Relaxed point defects in La9Ni5O19 (Fmm2)

Each is one defect in a periodic cell, named by the atoms that it adds and removes. Nearby atoms may have rearranged, and its site needn't be the most stable one. Unless it was free, the lattice is the bulk crystal's, which may come from another functional.

One interstitial Ca atom (CaLa36Ni20O76), relaxed in r2SCAN+U with the lattice free:
133
Lattice="10.9166 0 0 0 0 -12.3954 -16.3749 14.0386 18.593" pbc="T T T"
O 8.169 2.297 -7.278
O 2.713 2.277 -7.244
La 0.016 2.556 -6.79
La 5.413 2.556 -6.791
O 1.336 4.114 -5.265
O 4.092 4.113 -5.266
O -4.112 4.168 -5.294
O -1.378 4.168 -5.295
Ni -2.745 2.79 -5.028
O -1.285 1.442 -4.91
O 6.712 1.441 -4.907
Ni 2.714 2.772 -4.868
O 1.356 1.346 -4.554
O 4.073 1.345 -4.555
La -0.096 2.945 -3.325
La 5.523 2.946 -3.325
La -2.744 5.602 -3.325
La 2.714 5.577 -3.312
O -2.744 3.248 -2.852
O -5.457 5.355 -2.852
O -0.032 5.355 -2.853
O 2.717 3.215 -2.795
O -0.091 2.314 -1.075
O 5.523 2.314 -1.074
O 2.713 5.926 -1.035
O -2.745 5.972 -1.034
O -5.445 8.073 -1.034
O -0.044 8.072 -1.034
La -2.745 2.528 -0.576
La 2.713 2.662 -0.532
La -5.444 5.681 -0.517
La -0.044 5.68 -0.517
La -8.203 8.347 -0.523
La -2.744 8.372 -0.52
O 1.346 4.175 0.944
O 4.081 4.175 0.942
O -9.57 9.868 0.904
O -6.836 9.867 0.903
O -4.122 9.922 0.932
O -1.366 9.922 0.931
O -4.104 4.174 0.964
O -1.385 4.174 0.963
Ni -2.745 5.607 1.136
Ni 2.714 5.604 1.112
Ni -5.468 8.453 1.103
Ni -0.021 8.453 1.103
O 1.427 1.449 1.318
O 4 1.45 1.317
Ni -0.023 2.794 1.261
Ni 5.45 2.794 1.261
O -6.833 7.022 1.295
O -4.102 7.04 1.313
O -1.387 7.04 1.313
O 1.344 7.022 1.296
O -1.453 1.436 1.419
O 6.88 1.436 1.42
La -2.744 2.938 2.863
La 2.714 2.922 2.853
La -5.48 5.599 2.878
La -0.01 5.599 2.878
La -8.203 8.434 2.873
La -2.745 8.458 2.886
La -10.852 11.09 2.873
La -5.554 11.091 2.873
O 2.714 5.344 3.342
O -5.491 8.681 3.345
O 0.002 8.68 3.345
O -8.202 10.787 3.345
O 0.023 3.251 3.386
O 5.401 3.252 3.385
O -2.745 5.38 3.352
O -2.741 10.821 3.403
O -10.852 11.721 5.124
O -5.55 11.721 5.123
O -5.502 5.963 5.163
O 0.014 5.963 5.163
O -8.203 8.063 5.164
O -2.746 8.109 5.163
La -8.204 11.508 5.621
La -2.745 5.688 5.675
La 2.714 5.664 5.677
La -5.503 8.355 5.681
La 0.014 8.355 5.681
La -2.745 11.374 5.665
La -10.882 14.037 6.199
La -5.525 14.037 6.199
O -4.113 9.861 7.141
O -1.377 9.861 7.14
O -9.562 9.862 7.162
O -6.843 9.862 7.161
Ni -5.48 5.582 7.301
Ni -0.01 5.583 7.301
Ni -8.203 8.428 7.334
Ni -2.745 8.432 7.309
Ni -13.661 14.037 7.357
O -6.846 6.995 7.511
O -4.114 7.013 7.493
O -1.375 7.013 7.493
O 1.356 6.995 7.511
Ni -10.925 11.242 7.459
Ni -5.481 11.242 7.459
O -12.375 12.586 7.515
O -4.031 12.586 7.516
Ni -8.203 14.037 7.547
O -9.495 12.6 7.618
O -6.912 12.599 7.616
La -5.468 8.436 9.076
La -0.021 8.436 9.076
La -8.203 11.098 9.061
La -2.744 11.113 9.05
O -8.203 8.655 9.55
O -2.744 8.691 9.539
O -10.974 10.784 9.583
O -5.436 10.784 9.584
O -8.206 11.739 11.315
O -13.662 11.758 11.35
O -16.136 14.037 11.696
O -11.185 14.037 11.697
La -10.962 11.48 11.802
La -5.443 11.479 11.803
La -13.662 14.037 12.159
La -8.203 14.037 12.368
Ni -8.203 11.245 13.565
Ni -2.744 11.263 13.725
O -9.663 12.595 13.686
O -6.744 12.593 13.683
Ni -16.367 14.037 13.699
Ni -10.955 14.037 13.7
O -12.302 12.691 14.038
O -4.102 12.689 14.039
Ca -13.661 14.037 15.387
O -13.659 14.037 17.657
O -8.203 14.037 17.915
